Relaxed structures from a DFT study of ZrCl4 adsorbed on AlN(0001), with NH2 on three in four of the top Al atoms and NH3 on the rest

They can include metastable forms and reference structures, such as a clean host or a free molecule. Learned potentials proposed many of the starting structures, and made any amorphous part.

A slab (Al48Cl4H36N60Zr), relaxed in r2SCAN+rVV10 with the first 57 atoms held:
149
Lattice="10.7517 0 0 -5.3759 9.3113 0 0 0 33" pbc="T T F"
H 1.787 0.009 5
H -0.886 1.552 5
H 1.786 3.095 5
H 7.163 3.113 5
H 4.49 4.656 5
H 1.787 6.216 5
H 7.163 6.199 5
H -0.885 7.759 5
H 1.787 9.303 5
N 7.169 0.002 6.022
N 4.48 1.552 6.023
N 9.854 1.552 6.022
N 1.793 3.106 6.022
N 7.169 3.103 6.022
N -0.896 4.656 6.023
N 4.478 4.656 6.022
N -3.583 6.209 6.023
N 1.793 6.206 6.022
N -0.897 7.76 6.023
N 4.48 7.759 6.023
N -3.583 9.31 6.023
Al 3.621 0.063 6.587
Al 0.896 1.552 6.617
Al 6.199 1.552 6.587
Al 3.62 3.041 6.587
Al -1.755 3.167 6.587
Al 0.823 4.656 6.587
Al 6.272 4.656 6.617
Al -1.755 6.144 6.587
Al 3.62 6.271 6.587
Al 0.896 7.76 6.617
Al 6.199 7.759 6.587
Al 3.621 9.248 6.587
N 3.584 0 8.482
N 8.96 0 8.482
N 0.896 1.552 8.482
N 6.272 1.552 8.482
N -1.792 3.104 8.482
N 3.584 3.104 8.482
N 0.896 4.656 8.482
N 6.272 4.656 8.482
N -1.792 6.207 8.482
N 3.584 6.207 8.482
N -4.48 7.759 8.482
N 0.896 7.759 8.482
Al 1.792 0 9.07
Al 7.168 0 9.07
Al -0.896 1.552 9.07
Al 4.48 1.552 9.07
Al 1.792 3.104 9.07
Al 7.168 3.104 9.07
Al -0.896 4.656 9.07
Al 4.48 4.656 9.07
Al -3.584 6.207 9.07
Al 1.792 6.207 9.07
Al -0.896 7.759 9.07
Al 4.48 7.759 9.07
N 1.788 0 10.95
N 1.788 3.103 10.949
N 4.486 4.653 10.948
N 1.791 6.214 10.949
N 7.167 6.202 10.949
N -0.89 7.762 10.95
N 7.164 -0.001 10.952
N -0.891 1.551 10.956
N 4.476 1.552 10.957
N 7.165 3.104 10.951
N -0.895 4.661 10.954
N 4.481 7.754 10.954
Al 0.905 1.551 11.577
Al 6.268 1.552 11.563
Al -1.793 3.11 11.55
Al 3.578 3.11 11.565
Al 0.902 4.661 11.567
Al 6.273 4.655 11.581
Al -1.794 6.217 11.565
Al 3.582 6.198 11.565
Al -4.474 7.753 11.568
Al 0.897 7.76 11.584
Al -1.797 9.306 11.566
Al 3.582 9.305 11.551
N -1.79 3.115 13.434
N 3.57 3.11 13.445
N 0.899 4.669 13.446
N -1.786 6.223 13.444
N 3.59 6.191 13.443
N 6.274 7.744 13.448
N -1.804 9.308 13.445
N 3.583 9.299 13.436
N 0.898 1.551 13.459
N 6.26 1.553 13.454
N 6.283 4.643 13.457
N 0.905 7.771 13.463
Al 9.839 1.55 13.998
Al 4.463 1.555 13.995
Al -0.897 4.669 13.987
Al 4.477 7.745 13.993
Al 7.177 0.015 14.069
Al 1.774 3.109 14.085
Al 7.179 3.088 14.064
Al 4.494 4.643 14.079
Al -3.568 6.192 14.09
Al 1.808 6.221 14.093
Al -0.884 7.772 14.079
Al -3.598 9.303 14.089
N 7.256 0.158 15.941
N 4.175 1.543 15.911
N 9.827 1.555 15.861
N 7.281 2.95 15.934
N 1.799 3.163 15.933
N 4.609 4.726 15.923
N -0.748 4.791 15.913
N -3.43 6.122 15.909
N 1.954 6.269 15.911
N 4.598 7.639 15.917
N -0.775 7.673 15.925
N -3.657 9.201 15.925
H 3.674 0.67 16.112
H 3.444 2.272 16.068
H -0.702 5.823 16.095
H 4.67 6.618 16.122
H -0.28 0.817 16.157
H -0.381 2.368 16.15
H 0.154 4.393 16.189
H 5.474 8.095 16.2
H 6.34 0.391 16.317
H 6.363 2.751 16.321
H 7.45 3.895 16.285
H 1.954 4.08 16.338
H -3.485 8.284 16.324
H 2.028 8.528 16.309
H 5.477 4.452 16.358
H 2.805 6.05 16.402
H -2.584 6.314 16.418
H 0.066 7.985 16.386
H 3.879 4.34 16.506
H -1.541 7.975 16.512
H -1.437 4.429 16.579
H 6.59 5.987 16.589
H 1.239 6.434 16.602
H 3.876 7.989 16.552
H 1.632 0.556 16.68
H 4.854 1.651 16.679
H 1.453 2.557 16.668
Zr 8.353 1.555 17.582
Cl 5.964 1.588 18.479
Cl -0.076 1.561 18.617
Cl 8.411 3.847 18.565
Cl 3.004 8.595 18.585

A slab (Al48H36N60), relaxed in r2SCAN+rVV10 with the first 57 atoms held:
144
Lattice="10.7517 0 0 -5.3759 9.3113 0 0 0 29" pbc="T T F"
H 1.787 0.009 5
H -0.886 1.552 5
H 1.786 3.095 5
H 7.163 3.113 5
H 4.49 4.656 5
H 1.787 6.216 5
H 7.163 6.199 5
H -0.885 7.759 5
H 1.787 9.303 5
N 7.169 0.002 6.022
N 4.48 1.552 6.023
N 9.854 1.552 6.022
N 1.793 3.106 6.022
N 7.169 3.103 6.022
N -0.896 4.656 6.023
N 4.478 4.656 6.022
N -3.583 6.209 6.023
N 1.793 6.206 6.022
N -0.897 7.76 6.023
N 4.48 7.759 6.023
N -3.583 9.31 6.023
Al 3.621 0.063 6.587
Al 0.896 1.552 6.617
Al 6.199 1.552 6.587
Al 3.62 3.041 6.587
Al -1.755 3.167 6.587
Al 0.823 4.656 6.587
Al 6.272 4.656 6.617
Al -1.755 6.144 6.587
Al 3.62 6.271 6.587
Al 0.896 7.76 6.617
Al 6.199 7.759 6.587
Al 3.621 9.248 6.587
N 3.584 0 8.482
N 8.96 0 8.482
N 0.896 1.552 8.482
N 6.272 1.552 8.482
N -1.792 3.104 8.482
N 3.584 3.104 8.482
N 0.896 4.656 8.482
N 6.272 4.656 8.482
N -1.792 6.207 8.482
N 3.584 6.207 8.482
N -4.48 7.759 8.482
N 0.896 7.759 8.482
Al 1.792 0 9.07
Al 7.168 0 9.07
Al -0.896 1.552 9.07
Al 4.48 1.552 9.07
Al 1.792 3.104 9.07
Al 7.168 3.104 9.07
Al -0.896 4.656 9.07
Al 4.48 4.656 9.07
Al -3.584 6.207 9.07
Al 1.792 6.207 9.07
Al -0.896 7.759 9.07
Al 4.48 7.759 9.07
N 1.789 0.001 10.95
N -0.891 1.555 10.95
N 1.79 3.099 10.949
N 4.485 4.657 10.948
N 1.787 6.211 10.946
N 7.167 6.201 10.948
N 4.481 1.551 10.959
N 7.165 3.105 10.951
N -0.898 4.655 10.959
N -0.892 7.761 10.95
N 4.48 7.759 10.957
N 1.791 9.307 10.951
Al 8.96 0.008 11.562
Al 0.896 1.55 11.583
Al 6.279 1.55 11.567
Al 3.582 3.11 11.559
Al 8.954 3.098 11.568
Al 0.902 4.655 11.56
Al 6.272 4.654 11.581
Al -1.795 6.214 11.56
Al 3.577 6.203 11.556
Al -4.473 7.754 11.562
Al 0.897 7.758 11.582
Al -1.797 9.307 11.564
N 8.966 0.011 13.44
N 3.586 3.113 13.438
N 0.902 4.654 13.44
N -1.789 6.215 13.442
N 3.574 6.205 13.435
N 6.278 7.742 13.443
N -1.802 9.308 13.45
N 0.899 1.546 13.46
N 6.277 1.546 13.45
N 8.949 3.104 13.454
N 6.271 4.653 13.459
N 0.896 7.755 13.461
Al 4.477 1.551 13.972
Al -0.892 4.654 13.96
Al 4.476 7.76 13.957
Al -0.89 1.562 14.096
Al 1.796 3.097 14.072
Al 7.155 3.101 14.093
Al 4.48 4.666 14.065
Al -3.573 6.191 14.081
Al 1.796 6.208 14.087
Al -0.89 7.762 14.069
Al -3.599 9.302 14.081
Al 1.796 9.307 14.084
N 4.418 1.644 15.907
N -0.864 1.699 15.925
N 1.873 3.004 15.934
N 7.031 3.041 15.937
N -0.858 4.749 15.903
N 4.532 4.799 15.927
N -3.463 6.071 15.914
N 1.87 6.215 15.922
N -0.828 7.678 15.938
N 4.531 7.713 15.892
N -3.758 9.229 15.926
N 1.758 9.285 15.94
H 3.51 2.085 16.176
H 5.205 2.243 16.188
H -0.785 5.754 16.161
H 4.596 6.714 16.171
H 5.353 8.264 16.188
H 4.548 0.741 16.348
H 1.019 2.559 16.269
H -0.086 4.21 16.282
H 5.35 4.294 16.254
H -1.734 4.388 16.27
H 3.685 8.116 16.283
H -0.028 8.18 16.313
H 1.828 8.32 16.26
H 7.914 0.471 16.357
H 9.127 2.126 16.43
H 1.905 3.928 16.356
H 3.756 4.353 16.4
H -2.708 6.474 16.447
H -1.639 8.093 16.382
H -3.481 8.366 16.375
H 1.892 0.702 16.503
H -0.372 1.034 16.503
H 7.125 2.199 16.485
H 7.203 3.87 16.49
H 2.684 5.962 16.456
H 6.473 5.986 16.503
H 1.093 6.392 16.539
